Relaxed structures: FeSi

In FeSi, one Si atom in 16 was replaced by Ti, V or Ir. All runs used one cell of 32 atoms, in which the atoms and the lattice relaxed.

FeSi (Pm-3m), relaxed in SOGGA (VASP):
{"group": "Pm-3m", "cell": {"a": 2.727}, "sites": [["Fe", "1a", 0, 0, 0], ["Si", "1b", 0.5, 0.5, 0.5]]}

Ti substituting for Si in FeSi (Pm-3m), 1 in 16, relaxed in r2SCAN (our DFT code):
{"group": "Fm-3m", "cell": {"a": 10.951}, "sites": [["Fe", "32f", 0.1247, 0.1247, 0.3753], ["Fe", "32f", 0.1274, 0.1274, 0.1274], ["Si", "4b", 0, 0, 0.5], ["Si", "8c", 0.25, 0.25, 0.25], ["Si", "24d", 0, 0.25, 0.25], ["Si", "24e", 0, 0, 0.2502], ["Ti", "4a", 0, 0, 0]]}

Ti substituting for Si in FeSi (Pm-3m), 1 in 16, relaxed in PBEsol (our DFT code):
{"group": "Fm-3m", "cell": {"a": 10.962}, "sites": [["Fe", "32f", 0.1246, 0.1246, 0.3754], ["Fe", "32f", 0.1275, 0.1275, 0.1275], ["Si", "4b", 0, 0, 0.5], ["Si", "8c", 0.25, 0.25, 0.25], ["Si", "24d", 0, 0.25, 0.25], ["Si", "24e", 0, 0, 0.2497], ["Ti", "4a", 0, 0, 0]]}

Ti substituting for Si in FeSi (Pm-3m), 1 in 16, relaxed in SOGGA (VASP):
{"group": "Fm-3m", "cell": {"a": 10.942}, "sites": [["Fe", "32f", 0.1246, 0.1246, 0.3754], ["Fe", "32f", 0.1275, 0.1275, 0.1275], ["Si", "4b", 0, 0, 0.5], ["Si", "8c", 0.25, 0.25, 0.25], ["Si", "24d", 0, 0.25, 0.25], ["Si", "24e", 0, 0, 0.2497], ["Ti", "4a", 0, 0, 0]]}

Ti substituting for Si in FeSi (Pm-3m), 1 in 16, relaxed in r2SCAN+SOC (our DFT code):
{"group": "Fm-3m", "cell": {"a": 10.952}, "sites": [["Fe", "32f", 0.1247, 0.1247, 0.3753], ["Fe", "32f", 0.1274, 0.1274, 0.1274], ["Si", "4b", 0, 0, 0.5], ["Si", "8c", 0.25, 0.25, 0.25], ["Si", "24d", 0, 0.25, 0.25], ["Si", "24e", 0, 0, 0.2502], ["Ti", "4a", 0, 0, 0]]}

Ti substituting for Si in FeSi (Pm-3m), 1 in 16, relaxed in HSE06 (our DFT code):
{"group": "Fm-3m", "cell": {"a": 10.885}, "sites": [["Fe", "32f", 0.1249, 0.1249, 0.3751], ["Fe", "32f", 0.1272, 0.1272, 0.1272], ["Si", "4b", 0, 0, 0.5], ["Si", "8c", 0.25, 0.25, 0.25], ["Si", "24d", 0, 0.25, 0.25], ["Si", "24e", 0, 0, 0.2505], ["Ti", "4a", 0, 0, 0]]}

V substituting for Si in FeSi (Pm-3m), 1 in 16, relaxed in r2SCAN (our DFT code):
{"group": "Fm-3m", "cell": {"a": 10.933}, "sites": [["Fe", "32f", 0.1249, 0.1249, 0.3751], ["Fe", "32f", 0.1262, 0.1262, 0.1262], ["Si", "4b", 0, 0, 0.5], ["Si", "8c", 0.25, 0.25, 0.25], ["Si", "24d", 0, 0.25, 0.25], ["Si", "24e", 0, 0, 0.2499], ["V", "4a", 0, 0, 0]]}

V substituting for Si in FeSi (Pm-3m), 1 in 16, relaxed in PBEsol (our DFT code):
{"group": "Fm-3m", "cell": {"a": 10.944}, "sites": [["Fe", "32f", 0.1249, 0.1249, 0.3751], ["Fe", "32f", 0.1262, 0.1262, 0.1262], ["Si", "4b", 0, 0, 0.5], ["Si", "8c", 0.25, 0.25, 0.25], ["Si", "24d", 0, 0.25, 0.25], ["Si", "24e", 0, 0, 0.2494], ["V", "4a", 0, 0, 0]]}

V substituting for Si in FeSi (Pm-3m), 1 in 16, relaxed in SOGGA (VASP):
{"group": "Fm-3m", "cell": {"a": 10.925}, "sites": [["Fe", "32f", 0.1249, 0.1249, 0.3751], ["Fe", "32f", 0.1261, 0.1261, 0.1261], ["Si", "4b", 0, 0, 0.5], ["Si", "8c", 0.25, 0.25, 0.25], ["Si", "24d", 0, 0.25, 0.25], ["Si", "24e", 0, 0, 0.2495], ["V", "4a", 0, 0, 0]]}

V substituting for Si in FeSi (Pm-3m), 1 in 16, relaxed in r2SCAN+SOC (our DFT code):
{"group": "Fm-3m", "cell": {"a": 10.933}, "sites": [["Fe", "32f", 0.1249, 0.1249, 0.3751], ["Fe", "32f", 0.1262, 0.1262, 0.1262], ["Si", "4b", 0, 0, 0.5], ["Si", "8c", 0.25, 0.25, 0.25], ["Si", "24d", 0, 0.25, 0.25], ["Si", "24e", 0, 0, 0.2499], ["V", "4a", 0, 0, 0]]}

V substituting for Si in FeSi (Pm-3m), 1 in 16, relaxed in HSE06 (our DFT code):
{"group": "Fm-3m", "cell": {"a": 10.883}, "sites": [["Fe", "32f", 0.125, 0.125, 0.375], ["Fe", "32f", 0.1258, 0.1258, 0.1258], ["Si", "4b", 0, 0, 0.5], ["Si", "8c", 0.25, 0.25, 0.25], ["Si", "24d", 0, 0.25, 0.25], ["Si", "24e", 0, 0, 0.2502], ["V", "4a", 0, 0, 0]]}

Ir substituting for Si in FeSi (Pm-3m), 1 in 16, relaxed in r2SCAN (our DFT code):
{"group": "Fm-3m", "cell": {"a": 10.979}, "sites": [["Fe", "32f", 0.1243, 0.1243, 0.3757], ["Fe", "32f", 0.1291, 0.1291, 0.1291], ["Ir", "4a", 0, 0, 0], ["Si", "4b", 0, 0, 0.5], ["Si", "8c", 0.25, 0.25, 0.25], ["Si", "24d", 0, 0.25, 0.25], ["Si", "24e", 0, 0, 0.2483]]}

Ir substituting for Si in FeSi (Pm-3m), 1 in 16, relaxed in PBEsol (our DFT code):
{"group": "Fm-3m", "cell": {"a": 10.99}, "sites": [["Fe", "32f", 0.1243, 0.1243, 0.3757], ["Fe", "32f", 0.129, 0.129, 0.129], ["Ir", "4a", 0, 0, 0], ["Si", "4b", 0, 0, 0.5], ["Si", "8c", 0.25, 0.25, 0.25], ["Si", "24d", 0, 0.25, 0.25], ["Si", "24e", 0, 0, 0.2477]]}

Ir substituting for Si in FeSi (Pm-3m), 1 in 16, relaxed in SOGGA (VASP):
{"group": "Fm-3m", "cell": {"a": 10.971}, "sites": [["Fe", "32f", 0.1243, 0.1243, 0.3757], ["Fe", "32f", 0.1288, 0.1288, 0.1288], ["Ir", "4a", 0, 0, 0], ["Si", "4b", 0, 0, 0.5], ["Si", "8c", 0.25, 0.25, 0.25], ["Si", "24d", 0, 0.25, 0.25], ["Si", "24e", 0, 0, 0.2477]]}

Ir substituting for Si in FeSi (Pm-3m), 1 in 16, relaxed in r2SCAN+SOC (our DFT code):
{"group": "Fm-3m", "cell": {"a": 10.98}, "sites": [["Fe", "32f", 0.1243, 0.1243, 0.3757], ["Fe", "32f", 0.1291, 0.1291, 0.1291], ["Ir", "4a", 0, 0, 0], ["Si", "4b", 0, 0, 0.5], ["Si", "8c", 0.25, 0.25, 0.25], ["Si", "24d", 0, 0.25, 0.25], ["Si", "24e", 0, 0, 0.2487]]}

Ir substituting for Si in FeSi (Pm-3m), 1 in 16, relaxed in HSE06 (our DFT code):
{"group": "Fm-3m", "cell": {"a": 10.913}, "sites": [["Fe", "32f", 0.1243, 0.1243, 0.3757], ["Fe", "32f", 0.1294, 0.1294, 0.1294], ["Ir", "4a", 0, 0, 0], ["Si", "4b", 0, 0, 0.5], ["Si", "8c", 0.25, 0.25, 0.25], ["Si", "24d", 0, 0.25, 0.25], ["Si", "24e", 0, 0, 0.2486]]}
